Relaxed point defects in ReTi15Mg4N20 (P2/m)

Each is one defect in a periodic cell, named by the atoms that it adds and removes. Nearby atoms may have rearranged, and its site needn't be the most stable one. Unless it was free, the lattice is the bulk crystal's, which may come from another functional.

One N vacancy (Mg8N39Re2Ti30), relaxed in r2SCAN:
79
Lattice="0 -8.4553 0 -0.012 12.683 -9.475 9.4841 0 -9.4464" pbc="T T T"
N 8.53 2.114 -16.112
Ti 8.562 4.238 -16.077
N 8.533 6.341 -16.105
Ti 8.562 8.445 -16.077
N 6.611 4.231 -15.163
N 6.611 8.452 -15.163
Ti 6.633 6.341 -15.117
Ti 6.64 10.569 -15.133
Ti 9.472 2.114 -14.191
Mg 7.569 0.01 -13.224
N 7.568 2.114 -13.246
Mg 7.569 4.218 -13.224
N 7.577 6.341 -13.243
Ti 5.672 2.114 -12.335
N 5.606 4.233 -12.305
Ti 5.685 6.341 -12.339
N 5.606 8.45 -12.305
N 8.554 -4.219 -11.354
N 8.554 -0.009 -11.354
N 3.766 2.114 -11.358
Ti 8.518 -2.114 -11.347
Ti 8.537 2.114 -11.296
Ti 3.766 4.235 -11.294
N 3.753 6.341 -11.349
Ti 3.766 8.448 -11.294
N 6.641 -2.114 -10.394
Mg 6.642 0.007 -10.441
N 6.629 2.114 -10.4
N 1.881 4.229 -10.429
Mg 6.642 4.221 -10.441
Ti 1.82 6.341 -10.36
N 1.881 8.454 -10.429
Ti 1.866 10.569 -10.381
Ti 4.736 -2.114 -9.456
N 4.736 0 -9.461
Ti 4.736 2.114 -9.465
N 4.736 4.228 -9.461
Ti 7.652 -6.341 -8.562
N 7.591 -4.229 -8.493
Ti 7.606 -2.114 -8.541
Mg 2.83 -0.007 -8.48
N 7.591 0.001 -8.493
N 2.832 2.114 -8.528
Mg 2.83 4.235 -8.48
N 2.843 6.341 -8.522
Ti 5.706 -4.235 -7.627
N 5.706 -2.114 -7.564
Ti 5.706 0.007 -7.627
Ti 0.955 2.114 -7.574
N 5.719 2.114 -7.572
N 0.918 4.219 -7.568
Ti 0.935 6.341 -7.625
N 0.918 8.464 -7.568
N 3.866 -4.233 -6.617
Ti 3.8 -2.114 -6.587
N 3.866 0.005 -6.617
Ti 3.787 2.114 -6.582
N 1.904 -2.114 -5.675
Mg 1.903 -0.01 -5.697
N 1.895 2.114 -5.679
Mg 1.903 4.238 -5.697
Ti 4.742 -8.448 -4.723
N 4.742 -6.341 -4.723
Ti 4.742 -4.235 -4.723
Ti 0 -2.114 -4.73
N 4.742 -2.114 -4.723
N -0.006 0 -4.737
N -0.006 4.228 -4.737
Ti 2.839 -6.341 -3.804
N 2.862 -4.231 -3.758
Ti 2.832 -2.114 -3.788
N 2.862 0.004 -3.758
Ti 0.91 -4.238 -2.845
N 0.942 -2.114 -2.809
Ti 0.91 0.01 -2.845
N 0.939 2.114 -2.816
Re 0 -8.283 0
Re 0 -4.4 0
N 0 -2.114 0
